Relaxed surfaces of Ba2PdO3 (Immm)

Miller indices refer to the conventional cell with roughly a = 3.8 Å, b = 4.1 Å, c = 13.3 Å. A slab's termination, or an adsorbate's site, needn't be the most stable one. Unless it was free, the lattice is the bulk crystal's, which may come from another functional.

A (001) slab (4 Ba, 6 O and 2 Pd atoms), relaxed in RPBE:
12
Lattice="3.9261 0 0 0 4.1825 0 0 0 26.7555" pbc="T T F"
O 0 0 7.929
Ba 1.963 2.091 8.014
O 0 2.091 9.891
Pd 0 0 10.008
Ba 1.963 2.091 11.956
O 0 0 12.121
O 1.963 2.091 14.634
Ba 0 0 14.8
Pd 1.963 2.091 16.748
O 1.963 0 16.865
Ba 0 0 18.741
O 1.963 2.091 18.826

A (001) slab with C added as an adsorbate (8 Ba, 1 C, 12 O and 4 Pd atoms), relaxed in RPBE with the first 16 atoms held:
25
Lattice="3.9261 4.1825 0 -3.9261 4.1825 0 0 0 26.7555" pbc="T T F"
O 0 0 6.679
O 0 4.183 6.679
Ba -1.963 2.091 6.764
Ba 1.963 2.091 6.764
O 0 2.091 8.641
O 0 6.274 8.641
Pd 0 0 8.758
Pd 0 4.183 8.758
Ba -1.963 2.091 10.706
Ba 1.963 2.091 10.706
O 0 0 10.871
O 0 4.183 10.871
O -1.963 2.091 13.384
O 1.963 2.091 13.384
Ba 0 0 13.55
Ba 0 4.183 13.55
Pd -1.963 2.091 15.499
Pd 1.963 2.091 15.499
O -1.818 4.183 15.577
O 1.818 4.183 15.577
O -1.963 2.091 17.52
O 1.963 2.091 17.52
Ba 0 0 17.603
Ba 0 4.183 17.607
C 0 0 20.608

A (001) slab with C added as an adsorbate (8 Ba, 1 C, 12 O and 4 Pd atoms), relaxed in RPBE with the first 16 atoms held:
25
Lattice="3.9261 4.1825 0 -3.9261 4.1825 0 0 0 26.7555" pbc="T T F"
O 0 0 6.679
O 0 4.183 6.679
Ba -1.963 2.091 6.764
Ba 1.963 2.091 6.764
O 0 2.091 8.641
O 0 6.274 8.641
Pd 0 0 8.758
Pd 0 4.183 8.758
Ba -1.963 2.091 10.706
Ba 1.963 2.091 10.706
O 0 0 10.871
O 0 4.183 10.871
O -1.963 2.091 13.384
O 1.963 2.091 13.384
Ba 0 0 13.55
Ba 0 4.183 13.55
Pd -1.944 2.084 15.6
Pd -1.943 6.274 15.555
O -2.057 4.182 15.737
O 1.869 4.178 15.777
Ba -0.076 4.191 17.487
Ba 3.887 4.164 17.488
O -1.866 6.26 17.63
C -1.995 2.316 19.148
O 1.963 5.49 19.758

A (001) slab with O added as an adsorbate (8 Ba, 13 O and 4 Pd atoms), relaxed in RPBE with the first 16 atoms held:
25
Lattice="3.9261 4.1825 0 -3.9261 4.1825 0 0 0 26.7555" pbc="T T F"
O 0 0 6.679
O 0 4.183 6.679
Ba -1.963 2.091 6.764
Ba 1.963 2.091 6.764
O 0 2.091 8.641
O 0 6.274 8.641
Pd 0 0 8.758
Pd 0 4.183 8.758
Ba -1.963 2.091 10.706
Ba 1.963 2.091 10.706
O 0 0 10.871
O 0 4.183 10.871
O -1.963 2.091 13.384
O 1.963 2.091 13.384
Ba 0 0 13.55
Ba 0 4.183 13.55
Pd 1.963 2.101 15.448
Pd 1.963 6.264 15.494
O -1.963 4.182 15.552
O 1.963 4.162 15.736
O -1.963 2.121 17.543
Ba 0.013 4.118 17.611
O -1.963 5.964 17.574
Ba -0.013 8.3 17.611
O 1.963 2.734 18.712
